Relaxed surfaces of ZnNi2Al (Fm-3m)

Miller indices refer to the conventional cell with roughly a = 5.7 Å. A slab's termination, or an adsorbate's site, needn't be the most stable one. Unless it was free, the lattice is the bulk crystal's, which may come from another functional.

A (110) slab (4 Al, 8 Ni and 4 Zn atoms), relaxed in r2SCAN:
16
Lattice="4.0392 0 0 0 5.7122 0 0 0 20.0387" pbc="T T F"
Zn 0 0 6.861
Al 0 2.856 6.903
Ni 2.02 1.456 7.112
Ni 2.02 4.257 7.112
Al 2.02 0 9.015
Ni 0 1.433 9
Ni 0 4.279 9
Zn 2.02 2.856 9.061
Zn 0 0 10.978
Ni 2.02 1.423 11.039
Al 0 2.856 11.023
Ni 2.02 4.289 11.039
Ni 0 1.4 12.926
Ni 0 4.312 12.926
Al 2.02 0 13.136
Zn 2.02 2.856 13.178

A (110) slab with CO2H added as an adsorbate (8 Al, 1 C, 1 H, 16 Ni, 2 O and 8 Zn atoms), relaxed in r2SCAN with the first 16 atoms held:
36
Lattice="4.0392 5.7122 0 -4.0392 5.7122 0 0 0 20.0387" pbc="T T F"
Zn 0 0 5.611
Zn 0 5.712 5.611
Al 0 2.856 5.653
Al 0 8.568 5.653
Ni -2.02 4.257 5.862
Ni 2.02 4.257 5.862
Ni -2.02 7.168 5.862
Ni 2.02 7.168 5.862
Ni 0 1.433 7.75
Ni 0 4.279 7.75
Ni 0 7.145 7.75
Ni 0 9.991 7.75
Zn -2.02 2.856 7.811
Zn 2.02 2.856 7.811
Al -2.02 5.712 7.765
Al 2.02 5.712 7.765
Zn -4.035 5.709 9.718
Zn 0.012 5.698 9.748
Al 0.013 8.573 9.731
Al 0.009 2.865 9.756
Ni -2.005 4.318 9.821
Ni 2.005 4.285 9.773
Ni -1.996 7.108 9.817
Ni 2.037 7.131 9.759
Ni 0.04 1.424 11.642
Ni 0.078 7.175 11.624
Ni 0.043 9.99 11.636
Ni 0.125 4.322 11.792
Al 2.121 5.716 11.824
Zn -1.968 2.85 11.852
Zn -1.942 8.561 11.869
Al -2.062 5.742 12.001
C -0.426 4.705 13.531
O -1.445 5.443 13.743
H 0.888 3.707 14.406
O 0.149 4.283 14.648

A (110) slab with CO2H added as an adsorbate (8 Al, 1 C, 1 H, 16 Ni, 2 O and 8 Zn atoms), relaxed in r2SCAN with the first 16 atoms held:
36
Lattice="4.0392 5.7122 0 -4.0392 5.7122 0 0 0 20.0387" pbc="T T F"
Zn 0 0 5.611
Zn 0 5.712 5.611
Al 0 2.856 5.653
Al 0 8.568 5.653
Ni -2.02 4.257 5.862
Ni 2.02 4.257 5.862
Ni -2.02 7.168 5.862
Ni 2.02 7.168 5.862
Ni 0 1.433 7.75
Ni 0 4.279 7.75
Ni 0 7.145 7.75
Ni 0 9.991 7.75
Zn -2.02 2.856 7.811
Zn 2.02 2.856 7.811
Al -2.02 5.712 7.765
Al 2.02 5.712 7.765
Zn -4.034 5.712 9.703
Zn 0.002 5.712 9.73
Al 0.002 2.82 9.758
Ni -2.014 4.291 9.759
Ni 2.022 4.316 9.827
Ni -2.014 7.133 9.759
Ni 2.022 7.108 9.827
Al 0.002 8.605 9.758
Ni -0.008 4.206 11.633
Ni -0.008 7.219 11.633
Ni 0.074 1.261 11.748
Ni 0.074 10.164 11.748
Al -1.86 5.712 11.801
Zn -2.013 2.859 11.886
Zn -2.013 8.566 11.886
Al 1.814 5.712 11.983
C 3.803 5.712 13.293
O 2.564 5.712 13.687
O -3.38 5.712 14.304
H -3.879 5.712 15.14

A (110) slab with CO2H added as an adsorbate (8 Al, 1 C, 1 H, 16 Ni, 2 O and 8 Zn atoms), relaxed in r2SCAN with the first 16 atoms held:
36
Lattice="4.0392 5.7122 0 -4.0392 5.7122 0 0 0 20.0387" pbc="T T F"
Zn 0 0 5.611
Zn 0 5.712 5.611
Al 0 2.856 5.653
Al 0 8.568 5.653
Ni -2.02 4.257 5.862
Ni 2.02 4.257 5.862
Ni -2.02 7.168 5.862
Ni 2.02 7.168 5.862
Ni 0 1.433 7.75
Ni 0 4.279 7.75
Ni 0 7.145 7.75
Ni 0 9.991 7.75
Zn -2.02 2.856 7.811
Zn 2.02 2.856 7.811
Al -2.02 5.712 7.765
Al 2.02 5.712 7.765
Al 0.002 2.856 9.728
Ni 2.026 4.293 9.744
Zn 4.033 5.719 9.707
Ni -2.017 4.315 9.821
Zn 0.003 5.734 9.758
Ni -2.018 7.104 9.834
Ni 2.002 7.143 9.783
Al -0.004 8.545 9.769
Ni 0.021 1.422 11.634
Ni 0.037 4.26 11.624
Ni 0.025 10.021 11.62
Zn 2.016 2.883 11.834
Al 2.085 5.691 11.803
Ni 0.061 7.127 11.787
Zn -1.956 2.864 11.87
Al -2.042 5.687 12.045
O -0.014 7.174 13.757
O -1.771 5.79 13.889
C -0.856 6.51 14.395
H -0.811 6.545 15.49

A (110) slab with CO2H added as an adsorbate (8 Al, 1 C, 1 H, 16 Ni, 2 O and 8 Zn atoms), relaxed in r2SCAN with the first 16 atoms held:
36
Lattice="4.0392 5.7122 0 -4.0392 5.7122 0 0 0 20.0387" pbc="T T F"
Zn 0 0 5.611
Zn 0 5.712 5.611
Al 0 2.856 5.653
Al 0 8.568 5.653
Ni -2.02 4.257 5.862
Ni 2.02 4.257 5.862
Ni -2.02 7.168 5.862
Ni 2.02 7.168 5.862
Ni 0 1.433 7.75
Ni 0 4.279 7.75
Ni 0 7.145 7.75
Ni 0 9.991 7.75
Zn -2.02 2.856 7.811
Zn 2.02 2.856 7.811
Al -2.02 5.712 7.765
Al 2.02 5.712 7.765
Zn 0 0 9.728
Al 0 2.905 9.71
Zn 0.001 5.712 9.718
Al 0 8.519 9.71
Ni -2.031 4.316 9.82
Ni 2.032 4.316 9.82
Ni -2.031 7.108 9.82
Ni 2.032 7.108 9.82
Ni 0.002 1.543 11.547
Ni 0.002 9.882 11.547
Ni 0.001 4.337 11.674
Ni 0.001 7.088 11.674
Zn -2.018 2.856 11.885
Zn -2.018 8.568 11.885
Al -2.035 5.712 12.032
Al 2.038 5.712 12.032
O -2.904 5.712 13.756
O 2.905 5.712 13.755
C -4.038 5.712 14.302
H 0.001 0 15.399
